Relaxed surfaces of Zr2V3Si4 (P21/c)

Miller indices refer to the conventional cell with roughly a = 6.6 Å, b = 6.6 Å, c = 6.5 Å, beta = 109.5°. A slab's termination, or an adsorbate's site, needn't be the most stable one. Unless it was free, the lattice is the bulk crystal's, which may come from another functional.

A (22-1) slab (40 Si, 30 V and 20 Zr atoms), relaxed in r2SCAN with the first 29 atoms held:
90
Lattice="9.3486 0 0 1.6155 12.3539 0 0 0 25.9306" pbc="T T F"
Zr 4.697 11.986 10.927
V 0 0 10.976
Zr 6.267 0.368 11.025
Si 4.304 2.193 11.239
Si 8.184 2.248 11.238
V 2.414 7.68 11.165
V 7.045 7.706 11.212
Zr 1.573 2.665 11.348
Si 6.28 5.333 11.267
Si 9.365 6.972 11.479
V 4.716 9.113 12.134
Si 9.415 11.254 12.789
Zr 6.243 3.206 12.92
Si 1.536 0.539 13.001
Si 8.98 3.624 13.03
Si 3.511 3.679 13.03
V 2.386 10.519 13.057
V 7.018 10.545 13.104
Zr 1.549 5.504 13.244
V 7.816 5.872 13.293
Zr 4.735 6.239 13.342
V 3.897 1.224 13.529
V 8.614 1.198 13.482
Si 2.772 8.064 13.556
Si 6.651 8.12 13.555
Si 4.747 11.204 13.584
Zr 9.389 8.537 13.665
Si 6.217 0.49 13.796
V 1.568 2.631 14.451
V 9.388 9.771 7.763
Si 4.681 11.83 8.124
Si 6.297 1.276 8.305
Zr 1.601 3.825 8.347
Si 4.305 4.2 8.254
Si 8.212 4.265 8.292
V 7.024 11.276 8.585
Zr 6.222 6.11 8.7
Si 2.054 8.676 8.673
Si 7.388 8.708 8.666
V 2.293 11.23 8.695
Zr 9.391 6.823 8.79
Si 9.395 11.926 8.79
Si 1.615 1.174 8.949
V 4.04 1.816 8.918
V 3.153 6.385 8.921
V 8.635 1.905 9.011
Zr 4.709 9.221 9.053
V 6.26 3.279 9.76
Si 1.568 5.361 10.484
Zr 9.383 9.683 10.521
V 3.903 4.665 10.711
Si 4.706 7.054 10.681
Si 2.763 10.07 10.728
Si 6.662 10.15 10.723
V 8.546 4.687 10.791
Si 6.274 4.748 15.108
Si 9.359 6.413 15.306
Zr 4.705 9.093 15.257
Si 1.964 9.542 15.329
Si 7.463 9.487 15.305
V 8.598 4.03 15.385
V 3.862 4.102 15.424
Zr 9.366 11.388 15.575
V 6.259 11.743 15.661
Zr 3.224 12.097 15.666
V 7.09 7.052 15.789
Si 8.974 1.591 15.878
Si 3.522 1.692 15.857
Si 1.578 4.696 15.902
V 2.379 7.085 15.869
Zr 6.25 2.05 16.131
Si 4.72 6.386 16.099
V 9.368 8.469 16.821
Zr 1.583 2.542 17.527
V 7.004 9.839 17.554
Si 4.67 10.561 17.632
V 3.142 5.348 17.667
V 2.236 9.938 17.651
Si 4.236 3.052 17.837
Zr 6.237 4.955 17.793
Si 7.86 12.204 17.804
V 3.967 0.47 17.865
Si 8.254 3.008 17.86
Zr 9.408 5.626 17.877
V 8.674 0.417 18.01
Zr 4.678 7.915 18.242
Si 1.972 7.545 18.325
Si 7.418 7.476 18.29
Si 9.321 10.48 18.269
Si 3.234 12.259 18.468

A (112) slab (40 Si, 30 V and 20 Zr atoms), relaxed in r2SCAN with the first 29 atoms held:
90
Lattice="9.3486 0 0 -1.5457 12.4843 0 0 0 25.9145" pbc="T T F"
V 6.248 0.132 10.939
Zr 3.14 5.544 10.981
V 5.514 2.904 11.117
V 0.797 2.958 11.124
Si 1.199 7.462 11.244
Si 3.167 10.536 11.194
Zr 3.167 0.315 11.262
Si 5.079 7.482 11.296
Si 7.834 9.817 11.536
V 7.816 4.338 12.086
Si 6.252 11.343 12.636
Si 1.204 1.193 12.876
Si 5.084 1.213 12.928
Zr 3.116 8.361 12.909
V 5.487 5.718 13.047
Si 1.571 10.624 12.978
V 0.769 5.771 13.054
Zr 3.143 3.131 13.19
V 0.035 8.543 13.232
Zr 7.821 1.471 13.274
V -0.699 11.315 13.41
V 3.932 11.369 13.417
Si 5.88 3.389 13.537
Si 7.848 6.463 13.487
Si 0.411 3.409 13.588
Zr 6.302 8.726 13.555
Si 3.167 5.743 13.829
V 3.148 0.265 14.379
Si 1.584 7.27 14.929
V 7.779 12.479 7.745
Si 7.733 6.894 8.12
Si 4.943 9.307 8.243
Si 3.035 6.241 8.263
Si 1.257 9.317 8.266
Zr 4.624 4.081 8.439
Si -0.027 2.25 8.62
V 7.017 1.281 8.719
V 2.208 1.426 8.738
Zr 3.113 11.267 8.717
V 1.63 4.129 8.835
Zr 7.793 9.512 8.767
Si 5.848 11.425 8.777
Si 0.38 11.485 8.83
V 0.74 7.009 8.879
V 5.39 7.029 8.898
Zr 7.819 4.418 9.04
Si 4.664 1.448 9.125
V 3.117 8.378 9.761
Si 3.146 2.927 10.393
Si 0.394 5.295 10.636
Si 5.857 5.275 10.595
Zr 7.782 12.436 10.551
Si 7.83 2.233 10.7
V 0.798 9.788 10.77
V 5.433 9.828 10.753
Zr 7.802 7.217 10.933
Zr 7.818 4.296 15.221
Si -1.126 9.623 15.216
Si 4.353 9.598 15.169
V 0.786 1.632 15.349
V 5.423 1.694 15.343
Si 6.252 6.574 15.26
Zr 1.62 9.874 15.522
Zr 6.289 11.536 15.48
V 4.705 4.461 15.599
V -0.727 7.301 15.696
V 3.983 7.254 15.721
Si 3.111 2.382 15.766
Si -0.324 11.792 15.834
Si 3.559 11.809 15.87
Si 7.792 1.665 16.047
Zr 1.642 4.69 16.007
V 6.308 8.704 16.726
Si 6.307 3.159 17.325
Zr 3.133 0.198 17.426
V -0.031 0.499 17.627
Si -0.349 5.577 17.596
V -0.673 10.064 17.581
V 4.018 10.05 17.561
V 8.695 3.134 17.746
Si 3.585 5.634 17.693
Zr 6.303 5.835 17.744
Zr 1.63 7.611 17.719
Si 1.636 2.425 17.76
V 4.006 3.268 17.751
Zr 6.332 0.526 18.019
Si 8.186 7.739 18.2
Si 4.448 7.765 18.213
Si 6.381 10.85 18.202
Si 1.677 10.195 18.342

A (11-3) slab (40 Si, 30 V and 20 Zr atoms), relaxed in r2SCAN:
90
Lattice="9.3486 0 0 3.1612 13.9127 0 0 0 24.2042" pbc="T T F"
Si 6.191 11.035 7.483
Zr 3.105 3.071 7.693
Si 5.842 3.162 7.841
Zr 3.074 8.308 7.767
Si 10.82 10.484 7.831
V 5.418 5.51 7.923
V 10.017 5.611 7.885
Si 7.761 6.412 7.882
Si 8.997 13.523 7.887
Si 3.482 13.592 7.881
Si 9.756 3.19 7.966
V 7.657 1.348 8.138
V 9.393 8.321 8.181
Si 3.085 5.617 8.258
Zr 6.258 8.567 8.408
V 3.913 11.136 8.402
V 8.468 11.113 8.436
Zr 6.25 13.578 8.372
V 5.531 1.438 9.6
Zr 7.777 4.06 9.553
Si 1.597 7.012 9.599
V 0.73 1.427 9.675
Zr 10.924 12.739 9.652
V 4.666 4.228 9.956
Si 6.278 6.344 9.976
Si 4.293 9.376 9.987
Si 8.168 9.408 10.047
Si 3.15 2.011 10.077
V 6.243 11.162 10.091
Si 4.286 12.899 10.059
Si 8.212 12.925 10.132
Zr 1.608 4.367 10.346
V 3.917 6.934 10.403
V 8.655 6.988 10.363
Zr 10.908 9.579 10.437
Si 7.841 1.383 10.559
Si 6.245 2.838 11.541
V 3.917 11.164 11.728
Zr 6.233 8.55 11.757
V 8.524 11.152 11.811
Zr 6.23 13.727 11.751
Si 1.565 2.097 11.986
Si 3.529 5.212 12.029
Si 9.002 5.198 11.998
V 0 0 12.102
V 1.581 6.956 12.102
Si 3.508 8.715 12.206
Si 8.981 8.701 12.175
Si 10.944 11.816 12.219
V 3.986 2.761 12.393
Zr 6.277 5.362 12.447
Zr 6.28 0.186 12.453
V 8.592 2.749 12.476
Si 6.265 11.075 12.663
Si 4.669 12.53 13.645
Zr 1.602 4.334 13.767
V 3.855 6.925 13.842
V 8.593 6.979 13.801
Zr 10.902 9.546 13.858
Si 4.298 0.988 14.072
Si 8.224 1.013 14.145
V 6.266 2.751 14.113
Si 9.36 11.902 14.127
Si 4.342 4.505 14.157
Si 8.217 4.537 14.217
Si 6.232 7.568 14.228
V 7.844 9.685 14.248
V 11.78 12.486 14.529
Zr 1.586 1.174 14.552
Si 10.913 6.9 14.605
V 6.979 12.475 14.604
Zr 4.733 9.853 14.651
Zr 6.26 0.335 15.833
V 4.042 2.799 15.768
V 8.596 2.777 15.802
Zr 6.252 5.345 15.796
Si 9.424 8.296 15.947
V 3.117 5.592 16.023
V 4.853 12.565 16.067
Si 2.753 10.723 16.239
Si 9.028 0.32 16.323
Si 3.512 0.389 16.318
Si 4.748 7.501 16.322
V 2.493 8.302 16.319
V 7.092 8.403 16.281
Si 1.689 3.429 16.373
Zr 9.436 5.605 16.437
Si 6.668 10.751 16.363
Zr 9.404 10.842 16.511
Si 6.319 2.878 16.721

A (12-1) slab (32 Si, 24 V and 16 Zr atoms), relaxed in r2SCAN with the first 28 atoms held:
72
Lattice="7.5695 0 0 -0.2066 12.5779 0 0 0 25.9246" pbc="T T F"
Zr 4.663 1.724 11.122
Si 3.776 11.701 11.169
Si 1.54 5.68 11.334
V 1.681 10.28 11.289
Zr 6.504 4.553 11.633
V 1.841 0.542 11.716
Zr 4.541 9.11 11.799
V 1.794 3.383 12.143
Si 1.935 7.983 12.099
Si 7.269 1.961 12.263
Zr 6.381 11.939 12.31
V 3.635 6.21 12.659
Si 4.162 3.858 12.768
Si 6.003 6.981 12.803
V 7.363 9.109 13.121
Si 1.154 11.236 13.44
Si 3.201 1.781 13.475
V 3.522 12.008 13.584
Zr 0.775 6.279 13.933
Si 0.094 3.678 13.979
V 5.569 2.256 14.1
Si 5.222 10.234 14.144
Zr 2.616 9.107 14.444
V 5.522 5.097 14.527
Zr 0.859 1.086 14.609
Si 5.616 12.537 14.909
V 5.476 7.938 14.954
Si 3.381 6.516 15.074
Si 1.436 2.082 7.772
V 7.44 0.075 7.854
Si 3.336 5.417 7.857
V 3.687 3.083 8.172
Si 0.035 7.186 8.22
Si 5.317 1.194 8.397
Zr 0.701 9.812 8.414
V 5.598 5.788 8.638
Zr 2.836 0.023 8.886
Zr 0.916 4.602 8.914
Si 5.906 3.449 9.149
V 5.588 8.495 9.059
Si 3.486 9.986 9.135
V 5.543 11.491 9.413
Zr 2.672 7.406 9.497
V 7.494 1.588 9.805
Si 2.27 2.424 10.007
Si 0.321 11.868 10.025
V 3.684 4.52 10.321
Si 4.99 6.685 10.681
Si 6.88 9.805 10.703
V 7.385 7.449 10.764
Zr 2.689 3.887 15.13
Si 0.274 8.393 15.546
V 7.344 10.759 15.469
Si 2.163 11.535 15.556
V 3.657 1.118 15.919
Si 5.063 3.213 16.215
Si 6.854 6.347 16.298
V 7.399 4.034 16.42
Zr 4.477 10.82 16.742
V 1.664 6.733 16.786
Si 1.429 2.214 17.128
Si 3.677 8.245 17.117
V 1.57 9.733 17.155
Zr 6.436 1.035 17.309
Zr 4.482 5.597 17.359
V 1.565 12.445 17.596
Si 2.011 4.47 17.793
Zr 6.447 8.475 17.802
Si 7.118 11.048 18.004
V 3.661 2.569 18.064
Si 4.027 0.236 18.382
Si 5.923 3.51 18.377

A (12-2) slab (40 Si, 30 V and 20 Zr atoms), relaxed in r2SCAN:
90
Lattice="9.2646 0 0 -1.4614 12.5612 0 0 0 26.577" pbc="T T F"
Si 0.805 12.186 7.566
V -0.809 7.362 8.049
Si 1.367 8.48 8.09
Zr 8.437 4.05 8.261
Si 6.383 8.53 8.432
Zr 3.869 1.58 8.534
Si 6.605 12.24 8.613
V 0.663 1.131 8.705
Si 5.836 3.536 8.709
Si 4.231 12.212 8.67
V 6.322 6.017 8.844
Zr -0.754 10.317 8.838
Si 1.748 3.422 8.919
V 1.52 5.976 8.872
V 2.327 10.738 8.935
Zr 3.814 7.966 9.221
V 3.8 4.567 9.7
Si 8.553 6.059 9.912
Si 0.848 12.397 9.897
V 6.913 1.432 9.96
Zr 5.5 10.519 10.39
Si -0.21 2.58 10.462
Si 4.837 2.61 10.841
V 6.979 7.758 10.812
Zr 0.81 8.19 10.782
V 0.013 0.018 10.953
Si 2.707 6.296 11.027
Si 5.092 6.268 10.972
V 3.17 12.552 11.015
Si 2.969 9.923 11.097
Zr 6.954 4.334 11.221
V 0.88 4.728 11.171
Zr 2.293 2.023 11.483
Si 7.986 10.008 11.465
V 0.867 11.11 11.915
Si 6.987 0.133 12.066
Si -0.706 6.404 12.22
V 3.951 7.995 12.349
Si 6.079 9.133 12.744
Zr 3.942 4.533 12.775
V 5.413 1.792 13.094
Zr 8.53 2.193 13.093
Si 1.849 9.158 13.143
Si 1.163 0.278 13.284
Si 3.547 0.27 13.293
V 1.624 6.555 13.288
V 6.257 6.555 13.288
Si 1.4 3.951 13.434
Zr 3.983 10.916 13.484
V 7.1 11.317 13.483
Si 6.434 3.976 13.833
Zr -0.693 8.576 13.802
V 8.562 5.114 14.228
Si 3.955 6.705 14.357
Si 6.988 0.415 14.511
V 2.382 1.999 14.662
Si 4.528 3.101 15.112
Zr 0.955 11.086 15.094
V 2.369 8.381 15.406
Zr 5.559 8.775 15.356
Si 0.28 3.187 15.48
Si 0.542 6.813 15.55
V 4.697 0.53 15.624
V 0.079 0.558 15.562
Si 7.421 6.842 15.605
Si 7.676 10.499 15.736
Zr 2.439 4.919 15.795
V 5.535 5.351 15.765
Si 3.459 10.529 16.115
Zr 7.013 2.59 16.187
V 5.6 11.677 16.617
Si 2.401 0.712 16.68
Si 3.96 7.051 16.665
V -0.551 8.543 16.877
Zr -0.566 5.143 17.356
V 0.922 2.371 17.642
Zr 4.003 2.792 17.739
V 1.729 7.134 17.705
V 6.191 7.092 17.733
Si 1.501 9.687 17.658
Si 8.283 0.897 17.907
Si 6.677 9.574 17.868
V 2.585 11.978 17.872
Si 5.909 0.869 17.964
Zr -0.621 11.529 18.043
Si 6.13 4.579 18.145
Zr 4.077 9.059 18.316
Si 1.882 4.63 18.487
V 4.058 5.748 18.528
Si 2.444 0.923 19.011

A (21-2) slab (40 Si, 30 V and 20 Zr atoms), relaxed in r2SCAN with the first 32 atoms held:
90
Lattice="7.5695 0 0 3.6815 14.2545 0 0 0 27.3601" pbc="T T F"
Zr 8.345 13.502 11.44
Si 4.162 6.117 11.55
Si 9.11 8.434 11.471
Si 5.042 9.659 11.495
V 5.569 4.037 11.676
V 7.41 10.195 12.068
Si 7.664 5.255 12.42
V 3.681 2.009 12.46
Si 3.381 13.018 12.501
V 3.635 8.078 12.852
V 5.476 14.236 13.245
Si 6.003 8.614 13.425
Si 9.504 9.839 13.45
Si 6.883 12.156 13.371
Zr 6.504 1.226 13.526
Zr 2.7 4.771 13.48
V 5.522 6.075 13.7
Zr 8.345 7.38 13.92
Zr 4.541 10.925 13.875
Si 1.54 2.312 13.951
Si 5.042 3.536 13.975
Si 7.843 14.249 14.03
V 9.25 12.169 14.156
V 7.41 4.073 14.548
V 7.363 10.141 14.94
Si 3.776 13.387 14.9
Si 3.381 6.896 14.981
V 3.635 1.955 15.333
V 5.476 8.113 15.725
Si 6.003 2.492 15.905
Si 1.935 3.716 15.93
Si 6.883 6.033 15.851
Si 7.333 11.067 7.658
V 11.137 14.167 7.832
V 7.596 6.071 8.176
Si 2.348 6.623 8.301
Si 5.881 7.798 8.415
Si 3.291 10.039 8.354
V 9.397 12.18 8.45
Zr 6.57 2.767 8.633
Zr 6.485 13.445 8.649
Si 1.465 1.615 8.736
Si 5.301 0.35 8.807
V 1.734 4.19 8.896
Zr 8.479 8.897 8.883
Si 4.222 12.118 8.912
Zr 4.683 5.389 9.011
V 5.628 10.124 9.239
V 3.746 2.082 9.706
V 3.715 8.102 9.945
Si 7.688 11.369 9.981
Si 7.215 4.858 10.085
V 11.186 14.149 10.273
V 1.777 6.103 10.721
Si 2.292 0.493 10.917
Si 3.195 4.049 10.887
Si 5.842 1.682 10.963
Zr 6.514 7.355 11.042
Zr 10.286 10.897 10.991
V 5.511 12.202 11.216
Zr 0.858 2.775 11.377
Zr 2.617 9.369 16.008
Zr 6.387 12.885 15.961
V 9.211 14.196 16.169
Zr 0.771 1.253 16.402
Zr 4.532 4.797 16.358
Si 7.848 8.106 16.524
Si 5.188 10.473 16.452
Si 8.756 11.653 16.484
V 1.699 6.045 16.673
V 3.514 12.245 17.152
Si 3.834 7.292 17.312
Si 3.372 0.77 17.411
V 7.336 4.045 17.463
V 7.28 10.085 17.695
V 5.417 2.009 18.165
Si 6.84 0.013 18.381
Zr 6.365 6.765 18.391
Zr 2.562 3.236 18.513
V 9.325 7.957 18.517
Si 9.592 10.529 18.543
Si 5.703 11.844 18.525
Zr 4.45 9.365 18.777
Zr 8.215 12.938 18.766
V 1.667 0.016 18.942
Si 7.745 2.073 19.038
Si 5.172 4.349 18.985
Si 8.701 5.522 19.092
V 3.449 6.072 19.216
Si 3.711 1.073 19.732

A (11-2) slab (32 Si, 24 V and 16 Zr atoms), relaxed in r2SCAN with the first 28 atoms held:
72
Lattice="9.3486 0 0 -1.5196 9.9311 0 0 0 26.2483" pbc="T T F"
Zr 6.253 5.323 11.073
Si 1.549 2.055 11.298
Zr 1.562 9.703 11.531
V 3.947 2.781 11.57
V 8.578 2.767 11.621
V 0 0 11.824
V -0.749 7.164 12.026
Zr 6.267 0.228 12.116
V 3.882 7.15 12.078
Si 6.28 7.876 12.349
Zr 1.576 4.608 12.574
Si 4.313 4.83 12.945
Si 1.612 7.284 12.882
Si 8.192 4.87 12.983
V 6.248 3.126 13.265
Si 4.304 1.382 13.546
Si 8.184 1.422 13.585
Si 0.016 8.898 13.648
Zr 1.573 1.643 13.955
Si 4.697 8.306 14.181
Zr 6.229 6.023 14.414
V 2.377 9.018 14.504
V 7.095 9.032 14.452
V 3.148 6.251 14.706
V 3.919 3.484 14.908
V 8.55 3.47 14.96
Zr 0.067 6.479 14.998
Si 1.599 4.196 15.231
V 7.78 0.462 7.757
Si -1.155 8.809 7.779
Si 4.29 8.826 7.801
Si 1.549 6.195 7.88
Zr 1.578 8.886 8.205
Si 6.173 5.661 8.344
Zr 7.738 3.448 8.733
V -0.717 6.455 8.754
V 3.813 6.462 8.787
V 4.732 3.633 9.083
V 5.488 0.919 9.238
Si 3.11 1.641 9.193
V 0.643 0.879 9.278
Zr 1.593 3.897 9.259
Zr 6.241 8.279 9.632
Si -0.368 8.513 10.04
Si 7.793 1.029 10.063
Si 3.513 8.559 10.096
V 1.572 6.803 10.393
Si -0.366 5.043 10.656
Si 3.504 5.081 10.696
Si 6.224 2.655 10.805
Zr 6.255 0.93 15.454
Si 6.253 3.607 15.733
Si 8.994 1.172 15.831
Si 3.527 1.208 15.862
V 0.061 9.408 16.117
Si 7.495 7.636 16.411
Si 1.984 7.698 16.467
Si 4.717 5.21 16.61
Zr 4.75 7.894 16.892
Zr 1.56 2.353 17.247
V 7.1 5.343 17.235
V 2.436 5.415 17.164
V 7.787 2.637 17.414
Si 0.065 4.625 17.356
V 7.198 9.712 17.741
Zr 4.762 2.737 17.8
V 2.384 9.728 17.77
Si 6.366 0.592 18.178
Zr 0.074 7.338 18.339
Si 1.637 0.075 18.636
Si 6.757 7.365 18.643
Si 2.755 7.369 18.666

A (031) slab (40 Si, 30 V and 20 Zr atoms), relaxed in r2SCAN:
90
Lattice="6.615 0 0 0.1171 19.5236 0 0 0 24.3919" pbc="T T F"
Si 5.458 17.125 7.376
Si 2.501 13.929 7.49
V 5.777 19.495 7.63
V 4.48 3.421 7.87
Si 1.925 7.144 7.905
Si 0.232 8.877 7.944
Zr 2.206 1.185 8.003
Zr 1.121 4.444 8.008
Si 5.304 5.636 7.982
Si 3.748 10.428 8.007
Zr 1.297 11.598 8.141
Zr 0.128 14.922 8.212
V 1.159 17.793 8.223
V 4.322 7.973 8.253
Si 3.649 18.415 8.331
Si 6.378 2.167 8.48
V 3.371 15.906 8.604
V 4.276 12.761 8.67
V 3.357 5.853 9.543
Si 2.994 3.298 9.612
V 2.292 8.995 9.592
Si 0.305 0.126 9.659
Zr 6.61 6.933 9.977
Zr 5.564 10.145 10.025
Si 6.421 12.859 9.978
V 5.488 3.982 10.088
V 2.315 13.719 10.124
Si 4.779 14.675 10.11
Si 1.5 16.167 10.09
Zr 4.43 1.079 10.249
Si 3.079 11.282 10.164
Zr 5.636 17.391 10.193
V 2.299 18.481 10.579
V 1.08 2.194 10.703
Si 1.348 4.726 10.684
Si 4.16 7.929 10.694
Si 0.902 9.055 11.634
V 1.182 11.587 11.614
Si 4.72 5.835 11.69
V 0.133 14.803 11.668
Zr 4.485 12.682 12.015
Zr 3.401 15.907 12.061
Si 4.271 18.637 12.149
V 0 0 12.196
Si 2.461 0.887 12.243
Si 5.79 2.419 12.168
V 3.366 9.762 12.196
Si 0.942 17.105 12.224
Zr 3.331 3.616 12.331
Zr 2.248 6.842 12.376
V 6.599 4.721 12.724
Si 2.012 13.688 12.702
V 5.551 7.936 12.778
Si 5.83 10.469 12.758
Si 2.573 11.594 13.698
Si 5.384 14.798 13.708
V 5.652 17.33 13.689
V 4.433 1.043 13.812
Zr 2.303 18.445 14.143
Zr 1.096 2.133 14.198
Si 3.654 8.242 14.228
Si 5.232 3.357 14.301
Si 1.953 4.848 14.282
V 4.418 5.805 14.268
V 1.244 15.542 14.304
Si 0.311 6.665 14.414
Zr 1.168 9.379 14.366
Zr 0.122 12.591 14.415
Si 6.427 19.398 14.733
V 4.44 10.529 14.8
V 3.375 13.671 14.849
Si 3.738 16.225 14.78
V 2.456 6.763 15.722
V 3.361 3.618 15.788
Si 0.354 17.356 15.912
Si 3.083 1.109 16.061
V 2.41 11.551 16.139
V 5.573 1.73 16.169
Zr 6.604 4.602 16.18
Zr 5.435 7.925 16.251
Si 2.984 9.095 16.385
Si 6.5 10.647 16.448
Si 1.428 13.888 16.41
Zr 5.611 15.079 16.384
Zr 4.527 18.339 16.389
Si 4.807 12.379 16.487
V 2.252 16.103 16.522
V 0.955 0.029 16.762
Si 4.231 5.595 16.902
Si 1.275 2.399 17.016

A (011) slab (48 Si, 36 V and 24 Zr atoms), relaxed in r2SCAN:
108
Lattice="9.2646 0 0 3.0931 12.8634 0 0 0 28.494" pbc="T T F"
Si 4.242 12.381 7.469
Si 6.613 12.359 7.479
Zr 8.48 10.577 8.093
V 11.674 11.028 8.122
Zr 7.028 4.173 8.16
V 10.156 4.697 8.186
Zr 2.353 1.704 8.637
Si 8.457 6.336 8.599
Si 10.02 12.683 8.566
Zr 3.918 8.105 8.656
Si 4.942 2.496 8.879
Si 6.501 8.785 8.884
Si 9.071 2.591 9.106
Si 10.616 8.948 9.08
V 5.414 11.128 9.325
V 3.83 4.752 9.451
V 12.3 12.861 9.723
V 4.627 0.035 9.757
V 6.175 6.435 9.793
V 10.757 6.412 9.773
V 6.972 1.71 10.123
Si 1.73 3.835 10.22
V 8.53 8.156 10.201
Si 3.277 10.256 10.201
Si 5.956 3.976 10.573
Si 7.496 10.401 10.568
Si 2.268 0.245 10.818
Si 3.815 6.701 10.831
Zr 10.054 11.177 10.937
Zr 8.51 4.761 10.958
Zr 3.842 2.441 11.479
Zr 5.388 8.861 11.498
V 0.698 2.067 11.618
V 2.255 8.503 11.641
Si 5.719 0.565 11.977
Si 8.114 0.563 11.995
Si 7.267 6.996 12.009
Si 9.668 6.998 12.036
V 5.396 5.521 12.379
V 6.946 11.952 12.38
Zr 2.277 5.126 12.512
Zr 3.822 11.553 12.498
Zr 6.864 2.823 13.042
Zr 8.414 9.259 13.05
Si 2.258 0.865 13.138
Si 3.811 7.3 13.158
Si 9.403 3.62 13.424
Si 10.951 10.054 13.428
Si 4.371 3.705 13.799
Si 5.913 10.138 13.802
V 8.424 5.895 13.92
V 9.973 12.328 13.89
V 4.553 1.13 14.233
V 9.182 1.127 14.232
V 6.102 7.567 14.261
V 10.738 7.57 14.262
V 2.231 2.802 14.574
V 3.776 9.232 14.604
Si 6.284 4.992 14.695
Si 7.836 11.422 14.692
Si 1.253 5.077 15.07
Si 2.797 11.506 15.066
Si 6.845 1.396 15.336
Si 8.397 7.832 15.356
Zr 5.335 12.301 15.444
Zr 3.791 5.874 15.452
Zr 8.378 3.571 15.982
Zr 9.927 10.007 15.996
V 5.259 3.176 16.114
V 6.803 9.608 16.114
Si 0.987 1.699 16.458
Si 3.388 1.701 16.485
Si 2.542 8.134 16.499
Si 4.937 8.132 16.517
V 8.401 0.194 16.853
V 9.958 6.63 16.876
Zr 6.813 6.255 17.015
Zr 8.36 12.7 16.996
Zr 2.145 3.936 17.536
Zr 3.694 10.383 17.557
Si 6.84 1.996 17.663
Si 8.388 8.452 17.676
Si 4.699 4.721 17.921
Si 6.253 11.159 17.926
V 2.126 0.541 18.293
Si 8.925 4.861 18.274
Si 10.472 11.304 18.293
V 3.683 6.987 18.371
V 4.48 2.262 18.701
V 9.163 2.285 18.721
V 6.029 8.662 18.737
V 10.713 8.699 18.771
V 6.826 3.945 19.043
V 8.335 10.432 19.169
Si 1.584 6.106 19.388
Si 3.132 12.612 19.414
Si 5.714 6.201 19.615
Si 7.248 12.775 19.61
Zr 6.737 0.592 19.838
Si 2.198 2.361 19.895
Zr 8.303 6.993 19.857
Si 3.729 8.877 19.928
V 9.764 4 20.308
Zr 3.627 4.523 20.334
V 11.34 10.532 20.372
Zr 5.269 10.984 20.401
Si 7.135 9.201 21.015
Si 9.506 9.179 21.025

A (121) slab (40 Si, 30 V and 20 Zr atoms), relaxed in r2SCAN with the first 29 atoms held:
90
Lattice="10.0466 0 0 -0.1556 10.7045 0 0 0 27.1164" pbc="T T F"
Zr 6.426 3.373 11.526
Zr 1.388 4.661 11.523
Si 5.864 6.054 11.611
Si 8.309 8.73 11.58
V 2.852 0.039 11.695
Si 4.903 9.528 11.654
V 0.622 8.073 12.151
Si 8.249 1.51 12.477
V 3.559 2.692 12.542
Si 8.914 3.874 12.608
V 6.34 8.015 12.933
V 4.266 5.345 13.39
Si 2.059 6.56 13.431
Si 8.699 7.358 13.505
Si 1.098 10.034 13.473
Zr 5.729 0.722 13.562
Zr 0.692 2.011 13.558
V 7.117 5.384 13.787
Zr 3.496 8.757 14.015
Zr 8.505 10.045 14.011
Si 3.09 0.734 14.1
Si 5.536 3.41 14.068
Si 2.129 4.207 14.142
V -0.078 5.423 14.183
V 7.894 2.753 14.64
Si 5.32 6.894 14.965
V 0.629 8.076 15.031
Si 5.985 9.258 15.096
V 3.566 2.694 15.422
Si 3.74 1.53 7.532
Si 4.26 3.792 7.716
V 9.375 2.833 7.916
V 2.167 7.767 8.152
Si 7.684 6.456 8.401
Si 4.473 7.371 8.441
Si 6.801 9.907 8.443
Zr 6.277 1.946 8.621
V 9.954 5.213 8.63
Zr 1.4 0.726 8.685
Si 1.485 3.407 8.817
Si 8.781 0.632 8.9
V 2.845 5.488 8.923
Si 7.733 4.164 9.037
Zr 4.188 10.011 9.036
Zr 9.156 8.629 9.093
V 5.557 5.307 9.227
V 3.578 2.635 9.869
Si 0.964 6.845 10.005
V 6.36 8.014 10.061
Si 1.644 9.189 10.065
V 9.273 2.656 10.376
V 7.067 10.665 10.885
Si 5.035 1.137 10.969
Si 1.548 2.006 11.012
Si 4.024 4.677 11.016
Zr 8.499 6.02 11.075
Zr 3.465 7.344 11.07
V 10.036 0.012 11.27
V 1.487 0.027 15.882
Si 9.315 1.255 15.941
Si 8.383 4.713 15.943
Si 5.935 2.052 15.989
Zr 2.809 6.111 16.039
Zr 7.81 7.406 16.047
V 4.345 0.062 16.298
Zr 0.725 3.436 16.503
Zr 5.743 4.747 16.491
Si 0.162 6.12 16.619
Si 2.629 8.767 16.563
Si 9.224 9.633 16.63
V 7.166 0.103 16.679
V 4.964 8.109 17.239
Si 2.539 1.58 17.515
Si 3.244 3.911 17.476
V 7.898 2.789 17.551
V 0.626 8.161 17.79
V 8.609 5.364 18.289
Zr 0.024 0.821 18.496
Zr 5.07 2.152 18.473
Si 6.48 6.611 18.493
V 1.474 5.264 18.645
Si 2.848 7.382 18.621
Si 5.433 10.145 18.569
V 4.241 5.44 18.934
Zr 7.944 8.867 18.867
Zr 2.754 10.076 18.861
Si 7.445 0.831 19.131
Si 9.805 3.454 19.181
Si 6.524 4.339 19.163
V 2.094 3.1 19.405
